Relaxed structures from a DFT study of B substituting for Si at the coincidence interface of C54 TiSi2(001) with Ta-terminated WC-type TaN(0001)

They can include metastable forms and reference structures, such as a clean host or a free molecule. Learned potentials proposed many of the starting structures, and made any amorphous part.

A slab (BN57Si83Ta76Ti42), relaxed in r2SCAN with the first 59 atoms held:
259
Lattice="11.873 4.1324 0 2.3153 12.3972 0 0 0 34.83" pbc="T T F"
N 11.844 4.145 13.745
N 8.96 4.377 13.738
N 6.085 4.59 13.733
N 10.556 6.762 13.746
N 7.686 6.989 13.722
N 4.837 7.207 13.717
N 1.982 7.398 13.747
N 12.201 9.172 13.735
N 6.466 9.595 13.705
N 3.54 9.807 13.711
N 9.671 14.342 13.713
N 4.454 2.196 13.775
N 1.575 2.393 13.783
N 3.201 4.788 13.755
N 9.325 9.377 13.777
N 10.945 11.767 13.788
N 8.063 11.978 13.762
N 5.159 12.203 13.761
N 12.563 14.166 13.763
Ta 7.452 3.585 15.12
Ta 4.952 8.907 15.101
Ta 4.6 3.892 15.247
Ta 1.677 4.059 15.21
Ta 11.893 5.793 15.221
Ta 8.993 6.063 15.205
Ta 6.201 6.26 15.228
Ta 3.402 6.442 15.21
Ta 10.73 8.451 15.205
Ta 7.803 8.623 15.22
Ta 2.095 9.028 15.248
Ta 12.369 10.837 15.216
Ta 6.556 11.261 15.179
Ta 3.634 11.432 15.209
Ta 11.091 13.462 15.218
Ta 8.157 13.649 15.183
Ta 2.965 1.464 15.34
Ta 9.436 11.041 15.331
Ta 12.641 15.888 15.252
Si 10.111 5.504 17.448
Si 2.297 7.098 17.423
Si 11.968 9.564 17.449
Si 7.32 9.838 17.435
Si 5.025 10.939 17.399
Si 9.688 13.972 17.405
Si 5.088 2.686 17.46
Si 5.08 5.472 17.479
Si 7.348 7.04 17.46
Si 12.4 7.008 17.458
Ti 7.539 4.386 17.619
Ti 4.884 8.118 17.614
Si 2.646 9.87 17.597
Si 12.076 15.005 17.581
Ti 2.792 4.176 17.679
Ti 9.619 8.371 17.657
Ti 11.904 12.332 17.666
Ti 2.766 12.532 17.655
Ti 7.364 12.45 17.655
Si 2.771 1.491 17.88
Si 9.625 11.016 17.877
Ta 2.973 1.469 6.51
Ta 7.47 3.642 6.503
Ta 4.588 3.86 6.507
Ta 1.707 4.078 6.51
Ta 11.966 5.819 6.509
Ta 9.086 6.036 6.504
Ta 6.204 6.253 6.501
Ta 3.323 6.47 6.504
Ta 10.701 8.429 6.508
Ta 7.821 8.647 6.503
Ta 4.939 8.864 6.5
Ta 2.058 9.081 6.504
Ta 12.316 10.82 6.508
Ta 9.436 11.039 6.509
Ta 6.555 11.258 6.506
Ta 3.674 11.475 6.505
Ta 11.05 13.43 6.507
Ta 8.169 13.648 6.508
Ta 12.666 15.823 6.506
N 4.471 2.192 7.983
N 1.591 2.411 7.985
N 11.849 4.152 7.981
N 8.969 4.368 7.977
N 6.086 4.585 7.976
N 3.206 4.802 7.981
N 10.585 6.762 7.981
N 7.704 6.979 7.975
N 4.822 7.195 7.974
N 1.941 7.413 7.979
N 12.2 9.153 7.983
N 9.32 9.373 7.981
N 6.439 9.59 7.975
N 3.556 9.807 7.976
N 10.934 11.763 7.983
N 8.055 11.981 7.982
N 5.172 12.2 7.981
N 12.549 14.155 7.979
N 9.668 14.371 7.98
Ta 2.971 1.469 9.411
Ta 7.468 3.642 9.397
Ta 4.586 3.859 9.404
Ta 1.706 4.077 9.408
Ta 11.964 5.819 9.407
Ta 9.084 6.036 9.399
Ta 6.204 6.253 9.395
Ta 3.322 6.469 9.399
Ta 10.7 8.429 9.405
Ta 7.821 8.647 9.398
Ta 4.939 8.864 9.392
Ta 2.058 9.08 9.4
Ta 12.316 10.82 9.406
Ta 9.436 11.039 9.409
Ta 6.554 11.258 9.401
Ta 3.672 11.475 9.401
Ta 11.05 13.429 9.404
Ta 8.168 13.647 9.404
Ta 12.665 15.823 9.402
N 4.823 7.195 10.845
N 6.442 9.592 10.847
N 3.555 9.808 10.849
N 4.466 2.191 10.867
N 1.59 2.409 10.869
N 11.846 4.152 10.86
N 8.968 4.368 10.852
N 6.084 4.584 10.852
N 3.205 4.799 10.859
N 10.582 6.762 10.859
N 7.703 6.98 10.851
N 1.944 7.412 10.858
N 12.2 9.154 10.862
N 9.322 9.376 10.861
N 10.935 11.761 10.865
N 8.057 11.98 10.861
N 5.171 12.204 10.863
N 12.551 14.155 10.859
N 9.668 14.368 10.854
Ta 2.965 1.468 12.334
Ta 7.467 3.639 12.291
Ta 4.583 3.855 12.313
Ta 1.704 4.075 12.317
Ta 11.957 5.819 12.316
Ta 9.082 6.037 12.303
Ta 6.2 6.252 12.294
Ta 3.327 6.464 12.304
Ta 10.699 8.433 12.312
Ta 7.825 8.654 12.299
Ta 4.942 8.866 12.281
Ta 2.059 9.081 12.308
Ta 12.321 10.821 12.314
Ta 9.443 11.039 12.332
Ta 6.557 11.261 12.303
Ta 3.67 11.477 12.304
Ta 11.054 13.424 12.311
Ta 8.168 13.643 12.307
Ta 12.662 15.821 12.311
Ti 3.792 6.252 19.622
Ti 8.613 6.256 19.621
Si 8.686 3.513 19.708
Si 6.183 4.847 19.689
Si 10.97 4.841 19.724
Si 1.403 4.883 19.686
Si 11 7.626 19.682
Si 6.231 7.651 19.691
Si 3.728 8.992 19.707
Ti 6.157 10.376 19.694
Si 13.294 11.807 19.725
Ti 8.565 14.521 19.714
Ti 1.458 2.148 19.796
Si 3.917 3.48 19.779
Si 8.488 9.024 19.779
Ti 10.944 10.355 19.799
Si 3.856 11.779 19.786
Si 8.535 11.791 19.832
Si 6.195 13.106 19.827
Si 10.867 13.124 19.806
Ti 13.3 14.521 19.781
Si 3.789 4.881 21.844
Si 8.551 4.878 21.839
Ti 6.202 6.244 21.842
Si 3.846 7.63 21.834
Si 8.615 7.624 21.849
Si 6.146 8.964 21.838
Si 1.447 0.73 21.884
Ti 3.857 2.126 21.908
Si 6.277 3.528 21.866
Si 1.484 3.558 21.872
Ti 1.435 6.253 21.861
Ti 10.968 6.253 21.873
Si 10.894 8.957 21.896
Ti 3.792 10.37 21.875
Ti 8.555 10.373 21.925
Si 6.206 11.738 21.886
Si 10.949 11.777 21.895
Si 13.274 13.123 21.889
Si 8.519 13.152 21.909
Ti 10.922 14.547 21.888
Si 13.323 15.913 21.896
Si 5.05 9.686 23.948
Si 0.314 1.422 24.019
Si 2.594 2.845 23.963
Si 7.371 2.804 24.027
Ti 5.019 4.186 23.99
Ti 9.778 4.195 24.002
Si 2.664 5.576 24.009
Si 7.434 5.575 24.002
Si 4.972 6.921 23.959
Si 9.724 6.927 24.018
Ti 2.636 8.322 24.012
Ti 7.374 8.315 23.992
Ti 12.136 8.306 24.013
Si 9.788 9.688 24.044
Si 2.574 11.075 24.03
Si 7.331 11.083 24.032
Si 12.093 11.053 23.984
Ti 4.986 12.446 23.965
Ti 9.737 12.455 24.016
Si 7.389 13.839 24.023
Si 12.146 13.848 23.99
Si 2.757 1.549 26.011
Si 5.055 2.796 26.144
Si 5 5.595 26.104
Si 2.554 6.929 26.143
Si 12.151 6.914 26.121
Ti 4.976 8.308 26.108
Si 7.343 9.733 26.127
Si 12.11 9.713 26.124
Si 4.897 10.971 26.07
Si 9.685 11.073 26.144
Ti 12.103 12.443 26.109
Si 12.144 15.178 26.129
Ti 2.649 4.17 26.193
Ti 7.415 4.197 26.213
Si 9.831 5.535 26.158
Si 7.308 6.944 26.15
Ti 9.732 8.303 26.242
Si 2.682 9.71 26.197
Ti 2.712 12.452 26.236
Ti 7.307 12.478 26.206
Si 9.791 13.82 26.165
B 5.124 12.514 27.454
Ti 1.556 2.041 28.188
Si 8.818 3.431 28.245
Si 1.296 4.966 28.247
Si 5.989 4.967 28.234
Ti 8.569 6.266 28.214
Ti 6.066 10.457 28.235
Si 3.998 3.338 28.279
Si 10.881 4.906 28.297
Ti 3.734 6.213 28.254
Si 11.182 7.511 28.264
Si 6.146 7.632 28.309
Si 8.279 9.062 28.279
Ti 10.865 10.342 28.251
Si 8.585 11.719 28.291
Si 13.282 11.799 28.281
Si 10.973 13.091 28.303
Ti 13.341 14.475 28.282
Ti 8.65 14.574 28.274
Si 3.809 8.92 28.363
Si 6.575 13.051 28.776

A slab (BN57Si83Ta76Ti42), relaxed in r2SCAN with the first 59 atoms held:
259
Lattice="11.873 4.1324 0 2.3153 12.3972 0 0 0 34.83" pbc="T T F"
N 11.844 4.145 13.745
N 8.96 4.377 13.738
N 6.085 4.59 13.733
N 10.556 6.762 13.746
N 7.686 6.989 13.722
N 4.837 7.207 13.717
N 1.982 7.398 13.747
N 12.201 9.172 13.735
N 6.466 9.595 13.705
N 3.54 9.807 13.711
N 9.671 14.342 13.713
N 4.454 2.196 13.775
N 1.575 2.393 13.783
N 3.201 4.788 13.755
N 9.325 9.377 13.777
N 10.945 11.767 13.788
N 8.063 11.978 13.762
N 5.159 12.203 13.761
N 12.563 14.166 13.763
Ta 7.452 3.585 15.12
Ta 4.952 8.907 15.101
Ta 4.6 3.892 15.247
Ta 1.677 4.059 15.21
Ta 11.893 5.793 15.221
Ta 8.993 6.063 15.205
Ta 6.201 6.26 15.228
Ta 3.402 6.442 15.21
Ta 10.73 8.451 15.205
Ta 7.803 8.623 15.22
Ta 2.095 9.028 15.248
Ta 12.369 10.837 15.216
Ta 6.556 11.261 15.179
Ta 3.634 11.432 15.209
Ta 11.091 13.462 15.218
Ta 8.157 13.649 15.183
Ta 2.965 1.464 15.34
Ta 9.436 11.041 15.331
Ta 12.641 15.888 15.252
Si 10.111 5.504 17.448
Si 2.297 7.098 17.423
Si 11.968 9.564 17.449
Si 7.32 9.838 17.435
Si 5.025 10.939 17.399
Si 9.688 13.972 17.405
Si 5.088 2.686 17.46
Si 5.08 5.472 17.479
Si 7.348 7.04 17.46
Si 12.4 7.008 17.458
Ti 7.539 4.386 17.619
Ti 4.884 8.118 17.614
Si 2.646 9.87 17.597
Si 12.076 15.005 17.581
Ti 2.792 4.176 17.679
Ti 9.619 8.371 17.657
Ti 11.904 12.332 17.666
Ti 2.766 12.532 17.655
Ti 7.364 12.45 17.655
Si 2.771 1.491 17.88
Si 9.625 11.016 17.877
Ta 2.973 1.469 6.51
Ta 7.47 3.642 6.503
Ta 4.588 3.86 6.507
Ta 1.707 4.078 6.51
Ta 11.966 5.819 6.509
Ta 9.086 6.036 6.504
Ta 6.204 6.253 6.501
Ta 3.323 6.47 6.504
Ta 10.701 8.429 6.508
Ta 7.821 8.647 6.503
Ta 4.939 8.864 6.5
Ta 2.058 9.081 6.504
Ta 12.316 10.82 6.508
Ta 9.436 11.039 6.509
Ta 6.555 11.258 6.506
Ta 3.674 11.475 6.506
Ta 11.05 13.43 6.507
Ta 8.169 13.648 6.508
Ta 12.666 15.823 6.506
N 4.471 2.192 7.983
N 1.591 2.411 7.985
N 11.849 4.152 7.981
N 8.969 4.368 7.977
N 6.086 4.585 7.976
N 3.206 4.802 7.981
N 10.585 6.762 7.981
N 7.704 6.979 7.975
N 4.822 7.195 7.974
N 1.941 7.413 7.979
N 12.2 9.153 7.983
N 9.32 9.373 7.981
N 6.439 9.59 7.975
N 3.556 9.807 7.976
N 10.934 11.763 7.983
N 8.055 11.981 7.982
N 5.172 12.2 7.981
N 12.549 14.155 7.979
N 9.668 14.371 7.98
Ta 2.971 1.469 9.411
Ta 7.468 3.642 9.397
Ta 4.586 3.859 9.404
Ta 1.706 4.077 9.408
Ta 11.964 5.819 9.407
Ta 9.084 6.036 9.399
Ta 6.204 6.253 9.395
Ta 3.322 6.469 9.399
Ta 10.7 8.429 9.405
Ta 7.821 8.647 9.398
Ta 4.939 8.864 9.392
Ta 2.058 9.08 9.4
Ta 12.316 10.82 9.406
Ta 9.436 11.039 9.409
Ta 6.554 11.258 9.401
Ta 3.672 11.475 9.401
Ta 11.05 13.429 9.404
Ta 8.168 13.647 9.404
Ta 12.665 15.823 9.402
N 4.823 7.195 10.845
N 6.442 9.592 10.847
N 3.555 9.808 10.849
N 4.466 2.191 10.867
N 1.59 2.409 10.869
N 11.846 4.152 10.86
N 8.968 4.368 10.852
N 6.084 4.584 10.852
N 3.205 4.799 10.859
N 10.582 6.762 10.859
N 7.703 6.98 10.851
N 1.944 7.412 10.858
N 12.2 9.154 10.862
N 9.322 9.376 10.861
N 10.935 11.761 10.864
N 8.057 11.98 10.861
N 5.171 12.204 10.863
N 12.551 14.155 10.859
N 9.668 14.368 10.855
Ta 2.965 1.468 12.335
Ta 7.467 3.639 12.291
Ta 4.583 3.856 12.313
Ta 1.704 4.075 12.317
Ta 11.957 5.819 12.316
Ta 9.082 6.037 12.303
Ta 6.2 6.252 12.294
Ta 3.327 6.464 12.304
Ta 10.699 8.433 12.312
Ta 7.825 8.654 12.299
Ta 4.942 8.866 12.281
Ta 2.059 9.081 12.308
Ta 12.321 10.821 12.314
Ta 9.443 11.039 12.332
Ta 6.557 11.261 12.303
Ta 3.67 11.477 12.304
Ta 11.054 13.424 12.311
Ta 8.168 13.643 12.307
Ta 12.662 15.821 12.311
Ti 3.791 6.25 19.617
Ti 8.612 6.254 19.616
Si 8.685 3.512 19.709
Si 6.182 4.843 19.687
Si 10.969 4.841 19.722
Si 1.405 4.874 19.692
Si 11.001 7.624 19.68
Si 6.228 7.656 19.688
Si 3.728 8.993 19.7
Ti 6.154 10.382 19.694
Si 13.294 11.806 19.723
Ti 8.564 14.521 19.716
Ti 1.458 2.146 19.799
Si 3.915 3.474 19.784
Si 8.49 9.031 19.767
Ti 10.946 10.357 19.799
Si 3.854 11.785 19.792
Si 8.534 11.797 19.83
Si 6.19 13.111 19.835
Si 10.865 13.126 19.808
Ti 13.3 14.521 19.777
Si 3.791 4.88 21.84
Si 8.549 4.876 21.833
Ti 6.205 6.248 21.832
Si 3.842 7.626 21.817
Si 8.62 7.626 21.827
Si 6.126 8.974 21.835
Si 1.446 0.726 21.899
Ti 3.859 2.123 21.933
Si 1.507 3.54 21.899
Si 6.275 3.529 21.872
Ti 1.43 6.251 21.859
Ti 10.97 6.251 21.87
Si 10.899 8.955 21.89
Ti 3.787 10.369 21.872
Ti 8.545 10.376 21.909
Si 6.196 11.746 21.898
Si 10.945 11.779 21.898
Si 13.266 13.125 21.88
Si 8.511 13.152 21.918
Ti 10.919 14.545 21.892
Si 13.322 15.911 21.891
Si 4.965 6.919 23.938
Ti 7.373 8.291 23.949
Si 0.306 1.44 24.027
Si 2.596 2.798 24.022
Si 7.361 2.799 24.03
Ti 5.009 4.18 23.989
Ti 9.772 4.196 23.993
Si 2.66 5.562 23.993
Si 7.421 5.567 24.004
Si 9.721 6.936 23.995
Ti 2.633 8.315 23.979
Ti 12.131 8.316 24.011
Si 5.022 9.713 23.957
Si 9.779 9.698 24.018
Si 2.579 11.075 24.019
Si 7.36 11.09 24.034
Si 12.102 11.064 23.993
Ti 4.987 12.459 24.011
Ti 9.735 12.465 24.021
Si 12.15 13.843 23.992
Si 7.388 13.823 24.069
Si 7.293 9.652 26.009
Si 4.99 5.606 26.091
Si 9.746 5.586 26.121
Si 2.572 6.938 26.117
Si 12.081 6.953 26.137
Ti 4.998 8.314 26.067
Si 2.687 9.675 26.127
Si 12.107 9.726 26.127
Si 5.019 11.048 26.109
Si 9.816 11.098 26.091
Ti 12.129 12.468 26.144
Si 12.141 15.198 26.105
Si 2.707 1.421 26.161
Si 5.013 2.818 26.152
Ti 2.598 4.186 26.187
Ti 7.395 4.185 26.212
Si 7.294 6.932 26.152
Ti 9.691 8.332 26.187
Ti 2.628 12.453 26.23
Si 9.786 13.82 26.211
Ti 7.411 12.42 26.253
B 8.575 10.222 27.428
Ti 1.436 2.135 28.213
Si 5.983 4.985 28.226
Ti 8.466 6.188 28.246
Si 1.534 7.684 28.24
Ti 6.311 10.354 28.21
Si 4.054 11.655 28.25
Ti 13.414 14.543 28.218
Ti 6.275 2.239 28.264
Si 8.815 3.297 28.251
Si 3.94 3.463 28.253
Si 1.26 4.992 28.267
Si 10.749 4.96 28.251
Ti 3.738 6.23 28.26
Si 6.063 7.68 28.313
Si 11.04 7.657 28.298
Si 3.893 8.95 28.276
Ti 10.847 10.417 28.262
Si 10.841 13.117 28.337
Si 6.072 13.209 28.301
Si 8.88 8.704 28.747

A slab (BN57Si83Ta76Ti42), relaxed in r2SCAN with the first 59 atoms held:
259
Lattice="11.873 4.1324 0 2.3153 12.3972 0 0 0 34.83" pbc="T T F"
N 11.844 4.145 13.745
N 8.96 4.377 13.738
N 6.085 4.59 13.733
N 10.556 6.762 13.746
N 7.686 6.989 13.722
N 4.837 7.207 13.717
N 1.982 7.398 13.747
N 12.201 9.172 13.735
N 6.466 9.595 13.705
N 3.54 9.807 13.711
N 9.671 14.342 13.713
N 4.454 2.196 13.775
N 1.575 2.393 13.783
N 3.201 4.788 13.755
N 9.325 9.377 13.777
N 10.945 11.767 13.788
N 8.063 11.978 13.762
N 5.159 12.203 13.761
N 12.563 14.166 13.763
Ta 7.452 3.585 15.12
Ta 4.952 8.907 15.101
Ta 4.6 3.892 15.247
Ta 1.677 4.059 15.21
Ta 11.893 5.793 15.221
Ta 8.993 6.063 15.205
Ta 6.201 6.26 15.228
Ta 3.402 6.442 15.21
Ta 10.73 8.451 15.205
Ta 7.803 8.623 15.22
Ta 2.095 9.028 15.248
Ta 12.369 10.837 15.216
Ta 6.556 11.261 15.179
Ta 3.634 11.432 15.209
Ta 11.091 13.462 15.218
Ta 8.157 13.649 15.183
Ta 2.965 1.464 15.34
Ta 9.436 11.041 15.331
Ta 12.641 15.888 15.252
Si 10.111 5.504 17.448
Si 2.297 7.098 17.423
Si 11.968 9.564 17.449
Si 7.32 9.838 17.435
Si 5.025 10.939 17.399
Si 9.688 13.972 17.405
Si 5.088 2.686 17.46
Si 5.08 5.472 17.479
Si 7.348 7.04 17.46
Si 12.4 7.008 17.458
Ti 7.539 4.386 17.619
Ti 4.884 8.118 17.614
Si 2.646 9.87 17.597
Si 12.076 15.005 17.581
Ti 2.792 4.176 17.679
Ti 9.619 8.371 17.657
Ti 11.904 12.332 17.666
Ti 2.766 12.532 17.655
Ti 7.364 12.45 17.655
Si 2.771 1.491 17.88
Si 9.625 11.016 17.877
Ta 2.973 1.469 6.51
Ta 7.47 3.642 6.503
Ta 4.588 3.86 6.507
Ta 1.707 4.078 6.51
Ta 11.966 5.819 6.509
Ta 9.086 6.036 6.504
Ta 6.204 6.253 6.501
Ta 3.323 6.47 6.504
Ta 10.701 8.429 6.508
Ta 7.821 8.647 6.503
Ta 4.939 8.864 6.5
Ta 2.058 9.081 6.504
Ta 12.316 10.82 6.508
Ta 9.436 11.039 6.509
Ta 6.555 11.258 6.506
Ta 3.674 11.475 6.506
Ta 11.05 13.43 6.507
Ta 8.169 13.648 6.508
Ta 12.666 15.823 6.506
N 4.471 2.192 7.983
N 1.591 2.411 7.985
N 11.849 4.152 7.981
N 8.969 4.368 7.977
N 6.086 4.585 7.977
N 3.206 4.802 7.981
N 10.585 6.762 7.981
N 7.704 6.979 7.975
N 4.822 7.195 7.974
N 1.941 7.413 7.979
N 12.2 9.153 7.983
N 9.32 9.373 7.981
N 6.439 9.59 7.975
N 3.556 9.807 7.976
N 10.934 11.763 7.983
N 8.055 11.981 7.982
N 5.172 12.2 7.981
N 12.549 14.155 7.98
N 9.668 14.371 7.98
Ta 2.971 1.469 9.411
Ta 7.468 3.642 9.397
Ta 4.586 3.859 9.404
Ta 1.706 4.077 9.408
Ta 11.964 5.819 9.407
Ta 9.084 6.036 9.399
Ta 6.204 6.253 9.395
Ta 3.322 6.469 9.399
Ta 10.7 8.429 9.405
Ta 7.821 8.647 9.398
Ta 4.939 8.864 9.392
Ta 2.058 9.08 9.4
Ta 12.316 10.82 9.406
Ta 9.436 11.039 9.409
Ta 6.554 11.258 9.401
Ta 3.672 11.475 9.402
Ta 11.05 13.429 9.404
Ta 8.168 13.647 9.405
Ta 12.665 15.823 9.402
N 4.823 7.195 10.845
N 6.442 9.592 10.847
N 3.555 9.808 10.849
N 4.466 2.191 10.867
N 1.59 2.409 10.869
N 11.846 4.152 10.86
N 8.968 4.368 10.852
N 6.084 4.584 10.852
N 3.205 4.799 10.859
N 10.582 6.762 10.859
N 7.703 6.98 10.851
N 1.944 7.412 10.858
N 12.2 9.154 10.862
N 9.322 9.376 10.861
N 10.935 11.761 10.865
N 8.057 11.98 10.861
N 5.171 12.204 10.863
N 12.551 14.155 10.859
N 9.668 14.368 10.855
Ta 2.965 1.468 12.334
Ta 7.467 3.639 12.291
Ta 4.583 3.855 12.313
Ta 1.704 4.075 12.317
Ta 11.957 5.819 12.316
Ta 9.082 6.037 12.303
Ta 6.2 6.252 12.294
Ta 3.327 6.464 12.304
Ta 10.699 8.433 12.312
Ta 7.825 8.654 12.299
Ta 4.942 8.866 12.281
Ta 2.059 9.081 12.308
Ta 12.321 10.821 12.314
Ta 9.443 11.039 12.332
Ta 6.557 11.261 12.303
Ta 3.67 11.477 12.304
Ta 11.054 13.424 12.311
Ta 8.168 13.643 12.307
Ta 12.662 15.821 12.311
Ti 3.795 6.251 19.625
Ti 8.616 6.259 19.616
Si 8.681 3.51 19.702
Si 10.973 4.838 19.716
Si 1.404 4.879 19.702
Si 6.187 4.852 19.687
Si 11.004 7.631 19.673
Si 6.233 7.659 19.695
Si 3.723 8.984 19.709
Ti 6.154 10.375 19.699
Si 13.295 11.797 19.729
Ti 8.563 14.519 19.711
Ti 1.46 2.148 19.799
Si 3.917 3.479 19.78
Si 8.486 9.027 19.776
Ti 10.945 10.354 19.797
Si 3.851 11.774 19.789
Si 8.532 11.787 19.832
Si 6.191 13.103 19.829
Si 10.862 13.116 19.805
Ti 13.296 14.514 19.776
Si 3.785 4.88 21.85
Si 8.552 4.88 21.82
Ti 6.194 6.252 21.841
Ti 10.965 6.259 21.849
Si 3.855 7.625 21.847
Si 8.614 7.631 21.841
Si 1.452 0.723 21.882
Ti 3.853 2.125 21.91
Si 1.5 3.549 21.891
Si 6.268 3.533 21.854
Ti 1.438 6.252 21.886
Si 6.125 8.968 21.861
Si 10.896 8.959 21.898
Ti 3.801 10.358 21.881
Ti 8.549 10.372 21.927
Si 6.209 11.74 21.897
Si 10.955 11.768 21.903
Si 8.516 13.149 21.906
Si 13.272 13.123 21.889
Ti 10.924 14.537 21.878
Si 13.318 15.912 21.873
Si 0.299 1.452 23.965
Si 2.634 2.825 24.025
Si 7.377 2.801 23.977
Ti 5.021 4.2 23.988
Ti 9.774 4.194 23.98
Si 2.677 5.557 24.035
Si 7.436 5.587 23.957
Si 4.97 6.92 24.014
Si 9.737 6.939 24.007
Ti 2.624 8.302 23.998
Ti 7.386 8.321 23.987
Ti 12.145 8.326 24.017
Si 5.027 9.69 24.03
Si 9.798 9.7 24.037
Si 2.565 11.055 23.968
Si 7.325 11.065 24.034
Si 12.088 11.059 24.02
Ti 4.973 12.422 23.984
Ti 9.732 12.447 24.011
Si 7.368 13.83 24.03
Si 12.133 13.827 24.012
Si 2.581 1.399 26.022
Si 5.101 2.841 26.078
Ti 7.422 4.205 26.108
Si 9.854 5.546 26.125
Si 2.625 6.94 26.142
Si 7.427 6.923 26.095
Si 12.18 6.915 26.114
Si 2.581 9.731 26.103
Si 7.348 9.711 26.135
Si 9.679 11.085 26.145
Ti 2.601 12.449 26.083
Si 9.707 13.862 26.122
Si 12.042 15.216 26.13
Ti 2.699 4.161 26.238
Si 5.088 5.54 26.196
Ti 4.995 8.306 26.217
Ti 9.79 8.319 26.233
Si 12.18 9.685 26.161
Si 4.898 11.062 26.181
Ti 7.292 12.465 26.201
Ti 12.076 12.45 26.197
B 3.868 1.963 27.433
Ti 1.598 2.099 28.22
Ti 3.895 6.349 28.244
Ti 8.707 6.279 28.221
Si 6.426 7.425 28.243
Si 11.222 7.533 28.25
Si 3.586 9.125 28.239
Ti 10.925 10.411 28.215
Ti 6.125 2.162 28.255
Si 8.628 3.568 28.255
Si 6.214 4.843 28.342
Si 11.04 4.818 28.281
Si 1.37 4.95 28.299
Si 1.573 7.583 28.251
Si 8.36 9.088 28.261
Ti 6.075 10.316 28.264
Si 3.661 11.824 28.333
Si 8.655 11.807 28.307
Si 10.732 13.278 28.266
Ti 13.202 14.494 28.262
Si 6.481 12.837 28.75
